Relaxed structures from a DFT study of the reaction O-H* + HfCl4 → O-HfCl3* + HCl (first ligand exchange) on GaN(0001), with OH on three in four of the top Ga atoms and H2O on the rest

They can include metastable forms and reference structures, such as a clean host or a free molecule. Learned potentials proposed many of the starting structures, and made any amorphous part.

A slab (Cl3Ga48H23HfN48O12), relaxed in r2SCAN+rVV10 with the first 57 atoms held:
135
Lattice="11.0056 0 0 -5.5028 9.5311 0 0 0 27.5" pbc="T T F"
H 1.828 0.011 6
H -0.904 1.588 6.001
H 1.827 3.166 6.001
H 7.331 3.188 6
H 4.599 4.765 6.001
H 7.33 6.343 6
H 1.828 6.365 6.001
H -0.904 7.942 6.001
H 1.828 9.52 6.001
N 7.339 0.003 7.021
N 4.586 1.588 6.954
N 10.085 1.588 7.021
N 1.836 3.18 7.021
N 7.339 3.174 7.02
N -0.917 4.766 6.954
N 4.582 4.765 7.021
N -3.667 6.357 7.02
N 1.836 6.351 7.021
N -0.921 7.942 7.021
N 4.586 7.943 6.954
N -3.667 9.528 7.02
Ga 3.708 0.068 7.604
Ga 0.917 1.588 7.64
Ga 6.341 1.589 7.604
Ga 3.708 3.109 7.604
Ga -1.795 3.245 7.604
Ga 0.839 4.766 7.604
Ga 6.42 4.765 7.64
Ga -1.795 6.286 7.604
Ga 3.708 6.422 7.604
Ga 0.917 7.943 7.641
Ga 6.342 7.943 7.604
Ga 3.708 9.463 7.603
N 3.668 0 9.56
N 9.171 0 9.56
N 0.917 1.589 9.56
N 6.42 1.589 9.56
N -1.834 3.177 9.56
N 3.668 3.177 9.56
N 0.917 4.766 9.56
N 6.42 4.766 9.56
N -1.834 6.354 9.56
N 3.668 6.354 9.56
N -4.586 7.943 9.56
N 0.917 7.943 9.56
Ga 1.834 0 10.198
Ga 7.337 0 10.198
Ga -0.917 1.589 10.198
Ga 4.586 1.589 10.198
Ga 1.834 3.177 10.198
Ga 7.337 3.177 10.198
Ga -0.917 4.766 10.198
Ga 4.586 4.766 10.198
Ga -3.669 6.354 10.198
Ga 1.834 6.354 10.198
Ga -0.917 7.943 10.198
Ga 4.586 7.943 10.198
N 1.83 0.002 12.138
N 7.329 0.001 12.141
N -0.908 1.594 12.139
N 4.587 1.584 12.148
N 1.841 3.169 12.138
N 7.33 3.165 12.146
N -0.925 4.775 12.139
N 4.595 4.771 12.142
N -3.664 6.35 12.145
N 1.835 6.357 12.135
N -0.919 7.944 12.14
N 4.581 7.944 12.142
Ga 9.165 0.009 12.77
Ga 0.925 1.585 12.796
Ga 6.411 1.578 12.822
Ga -1.836 3.183 12.773
Ga 3.681 3.177 12.781
Ga 0.916 4.764 12.762
Ga 6.43 4.759 12.792
Ga -1.831 6.365 12.809
Ga 3.664 6.355 12.785
Ga -4.586 7.942 12.778
Ga 0.911 7.942 12.794
Ga -1.841 9.528 12.801
N 9.174 0.023 14.707
N -1.83 3.183 14.711
N 3.69 3.196 14.724
N 6.437 4.748 14.734
N 0.915 4.758 14.683
N 3.668 6.358 14.747
N 0.911 7.936 14.718
N 6.412 7.937 14.714
N -1.859 9.523 14.732
N 0.933 1.593 14.756
N 6.404 1.566 14.791
N -1.83 6.363 14.775
Ga -0.902 1.603 15.307
Ga 1.852 3.204 15.32
Ga -0.898 4.765 15.333
Ga 4.6 4.771 15.329
Ga 4.584 7.957 15.296
Ga 4.547 1.579 15.41
Ga 7.347 3.159 15.378
Ga 1.813 6.351 15.369
Ga 7.333 6.354 15.369
Ga -0.909 7.962 15.426
Ga -3.671 9.511 15.406
Ga 1.837 9.497 15.396
O 1.701 6.148 17.149
O 9.845 1.621 17.211
O 4.18 1.687 17.199
O 7.743 3.079 17.186
O 1.944 3.319 17.17
O -0.693 4.678 17.192
O 4.995 4.84 17.202
O 7.065 6.244 17.193
O 4.475 8.131 17.211
O -0.881 8.361 17.2
O 2.182 9.25 17.191
O -4.107 9.269 17.186
H 8.957 2.095 17.384
H 5.808 5.473 17.376
H 3.573 8.606 17.394
H 2.675 2.745 17.493
H 5.245 8.687 17.495
H 4.351 0.817 17.6
H -1.509 4.401 17.639
H -3.86 7.111 17.616
H 1.465 8.77 17.628
H 1.883 0.283 17.814
H 6.988 2.979 17.777
H -0.691 7.657 17.839
H -0.524 1.994 17.892
H 4.338 4.874 17.944
Hf 1.104 4.898 18.474
Cl 0.107 2.853 19.579
Cl 3.208 4.776 19.675
Cl -0.061 6.487 19.829

A slab (Cl3Ga48H23HfN48O12), relaxed in r2SCAN+rVV10 with the first 57 atoms held:
135
Lattice="11.0056 0 0 -5.5028 9.5311 0 0 0 27.5" pbc="T T F"
H 1.828 0.011 6
H -0.904 1.588 6.001
H 1.827 3.166 6.001
H 7.331 3.188 6
H 4.599 4.765 6.001
H 7.33 6.343 6
H 1.828 6.365 6.001
H -0.904 7.942 6.001
H 1.828 9.52 6.001
N 7.339 0.003 7.021
N 4.586 1.588 6.954
N 10.085 1.588 7.021
N 1.836 3.18 7.021
N 7.339 3.174 7.02
N -0.917 4.766 6.954
N 4.582 4.765 7.021
N -3.667 6.357 7.02
N 1.836 6.351 7.021
N -0.921 7.942 7.021
N 4.586 7.942 6.954
N -3.667 9.528 7.02
Ga 3.708 0.068 7.604
Ga 0.917 1.588 7.64
Ga 6.341 1.589 7.604
Ga 3.708 3.109 7.604
Ga -1.795 3.245 7.604
Ga 0.839 4.766 7.604
Ga 6.42 4.765 7.64
Ga -1.795 6.286 7.604
Ga 3.708 6.422 7.604
Ga 0.917 7.942 7.64
Ga 6.342 7.943 7.604
Ga 3.708 9.463 7.604
N 3.668 0 9.56
N 9.171 0 9.56
N 0.917 1.588 9.56
N 6.42 1.588 9.56
N -1.834 3.177 9.56
N 3.668 3.177 9.56
N 0.917 4.766 9.56
N 6.42 4.766 9.56
N -1.834 6.354 9.56
N 3.668 6.354 9.56
N -4.586 7.943 9.56
N 0.917 7.943 9.56
Ga 1.834 0 10.198
Ga 7.337 0 10.198
Ga -0.917 1.588 10.198
Ga 4.586 1.588 10.198
Ga 1.834 3.177 10.198
Ga 7.337 3.177 10.198
Ga -0.917 4.766 10.198
Ga 4.586 4.766 10.198
Ga -3.668 6.354 10.198
Ga 1.834 6.354 10.198
Ga -0.917 7.943 10.198
Ga 4.586 7.943 10.198
N 1.829 0.001 12.138
N 7.33 0.001 12.14
N -0.907 1.594 12.138
N 4.587 1.584 12.148
N 1.842 3.169 12.138
N 7.329 3.165 12.145
N -0.924 4.775 12.138
N 4.595 4.772 12.143
N -3.664 6.35 12.145
N 1.835 6.357 12.134
N -0.92 7.944 12.139
N 4.581 7.943 12.143
Ga 9.165 0.008 12.769
Ga 0.925 1.586 12.796
Ga 6.411 1.577 12.822
Ga -1.837 3.182 12.771
Ga 3.681 3.178 12.781
Ga 0.916 4.764 12.761
Ga 6.43 4.759 12.794
Ga -1.831 6.365 12.808
Ga 3.664 6.355 12.787
Ga -4.585 7.941 12.78
Ga 0.911 7.942 12.793
Ga -1.842 9.528 12.8
N 9.175 0.023 14.706
N -1.831 3.182 14.708
N 3.691 3.197 14.725
N 6.437 4.749 14.737
N 0.915 4.758 14.682
N 0.911 7.937 14.716
N 6.413 7.936 14.717
N -1.86 9.524 14.731
N 0.933 1.594 14.757
N 6.404 1.565 14.79
N -1.829 6.363 14.774
N 3.666 6.358 14.751
Ga -0.903 1.603 15.306
Ga 1.852 3.205 15.321
Ga -0.899 4.764 15.327
Ga 4.6 4.772 15.332
Ga 4.584 7.957 15.296
Ga 4.548 1.579 15.41
Ga 7.347 3.158 15.378
Ga 1.81 6.353 15.371
Ga 7.336 6.354 15.374
Ga -0.908 7.964 15.424
Ga -3.67 9.512 15.408
Ga 1.838 9.497 15.396
O 9.844 1.612 17.21
O 4.182 1.687 17.199
O 7.743 3.073 17.186
O 1.952 3.336 17.17
O -0.7 4.656 17.184
O 4.995 4.849 17.206
O 1.673 6.16 17.151
O 7.083 6.233 17.199
O 4.48 8.129 17.212
O -0.876 8.367 17.196
O 2.182 9.247 17.189
O -4.104 9.271 17.188
H 8.957 2.087 17.383
H 5.815 5.473 17.38
H 3.58 8.605 17.396
H 2.677 2.758 17.497
H 5.253 8.683 17.495
H 4.352 0.816 17.598
H -1.52 4.387 17.628
H -3.829 7.093 17.633
H 1.464 8.763 17.621
H 1.882 0.289 17.815
H 6.988 2.974 17.777
H -0.697 7.661 17.836
H -0.523 1.984 17.89
H 4.337 4.898 17.945
Hf 1.084 4.902 18.473
Cl 0.125 2.836 19.572
Cl 3.185 4.829 19.68
Cl -0.166 6.452 19.803

A slab (Cl3Ga48H23HfN48O12), relaxed in r2SCAN+rVV10 with the first 57 atoms held:
135
Lattice="11.0056 0 0 -5.5028 9.5311 0 0 0 27.5" pbc="T T F"
H 1.828 0.011 6
H -0.904 1.588 6.001
H 1.827 3.166 6.001
H 7.331 3.188 6
H 4.599 4.765 6.001
H 7.33 6.343 6
H 1.828 6.365 6.001
H -0.904 7.942 6.001
H 1.828 9.52 6.001
N 7.339 0.003 7.021
N 4.586 1.588 6.954
N 10.085 1.588 7.021
N 1.836 3.18 7.021
N 7.339 3.174 7.02
N -0.917 4.766 6.954
N 4.582 4.765 7.021
N -3.667 6.357 7.02
N 1.836 6.351 7.021
N -0.921 7.942 7.021
N 4.586 7.943 6.954
N -3.667 9.528 7.02
Ga 3.708 0.068 7.604
Ga 0.917 1.588 7.64
Ga 6.341 1.589 7.604
Ga 3.708 3.109 7.604
Ga -1.795 3.245 7.604
Ga 0.839 4.766 7.604
Ga 6.42 4.765 7.64
Ga -1.795 6.286 7.604
Ga 3.708 6.422 7.604
Ga 0.917 7.943 7.641
Ga 6.342 7.943 7.604
Ga 3.708 9.463 7.603
N 3.668 0 9.56
N 9.171 0 9.56
N 0.917 1.589 9.56
N 6.42 1.589 9.56
N -1.834 3.177 9.56
N 3.668 3.177 9.56
N 0.917 4.766 9.56
N 6.42 4.766 9.56
N -1.834 6.354 9.56
N 3.668 6.354 9.56
N -4.586 7.943 9.56
N 0.917 7.943 9.56
Ga 1.834 0 10.198
Ga 7.337 0 10.198
Ga -0.917 1.589 10.198
Ga 4.586 1.589 10.198
Ga 1.834 3.177 10.198
Ga 7.337 3.177 10.198
Ga -0.917 4.766 10.198
Ga 4.586 4.766 10.198
Ga -3.669 6.354 10.198
Ga 1.834 6.354 10.198
Ga -0.917 7.943 10.198
Ga 4.586 7.943 10.198
N -0.911 1.598 12.142
N 4.585 1.59 12.146
N 1.838 3.166 12.141
N 7.329 3.164 12.145
N -0.917 4.773 12.14
N 4.59 4.772 12.136
N 7.341 6.344 12.138
N 1.83 6.357 12.135
N -0.914 7.953 12.14
N 4.593 7.951 12.14
N -3.677 9.528 12.142
N 1.827 9.522 12.146
Ga 3.66 0.006 12.797
Ga 9.167 0.008 12.771
Ga 0.922 1.582 12.8
Ga 6.41 1.573 12.813
Ga -1.84 3.188 12.773
Ga 3.677 3.183 12.79
Ga 0.923 4.76 12.767
Ga 6.423 4.759 12.792
Ga -1.831 6.369 12.789
Ga 3.668 6.363 12.767
Ga -4.575 7.928 12.794
Ga 0.91 7.936 12.81
N 3.64 0.011 14.726
N 9.178 0.026 14.712
N -1.836 3.2 14.722
N 3.678 3.207 14.729
N 6.428 4.739 14.727
N 0.931 4.754 14.704
N -1.821 6.374 14.729
N 3.667 6.383 14.701
N 6.436 7.902 14.742
N 0.921 1.586 14.763
N 6.405 1.551 14.773
N 0.909 7.917 14.76
Ga -0.915 1.613 15.303
Ga 1.855 3.185 15.346
Ga -0.898 4.791 15.302
Ga 4.596 7.955 15.285
Ga 4.549 1.595 15.407
Ga 7.326 3.15 15.361
Ga 4.604 4.791 15.359
Ga 1.844 6.339 15.351
Ga 7.359 6.312 15.411
Ga -0.936 7.97 15.408
Ga -3.67 9.508 15.412
Ga 1.841 9.496 15.407
O 9.79 1.721 17.204
O 4.278 1.758 17.204
O 7.576 3.085 17.201
O 1.822 3.26 17.224
O -0.628 4.908 17.163
O 4.453 5.032 17.167
O 2.061 6.033 17.199
O -3.488 6.092 17.221
O 4.626 8.189 17.201
O -1.014 8.398 17.178
O 2.203 9.278 17.195
O -4.099 9.444 17.207
H 3.042 5.773 17.31
H 8.914 2.214 17.381
H 5.472 8.715 17.415
H 2.589 2.726 17.541
H 7.366 5.165 17.464
H 3.782 8.671 17.455
H 4.341 0.873 17.598
H -1.431 5.271 17.579
H 5.168 5.527 17.585
H 6.82 2.703 17.669
H 1.472 8.886 17.689
H -3.408 9.015 17.729
H -0.827 7.718 17.843
H -0.568 2.033 17.882
Hf 1.057 4.771 18.592
Cl -0.13 2.976 19.7
Cl -0.071 6.602 19.654
Cl 2.934 4.712 19.983
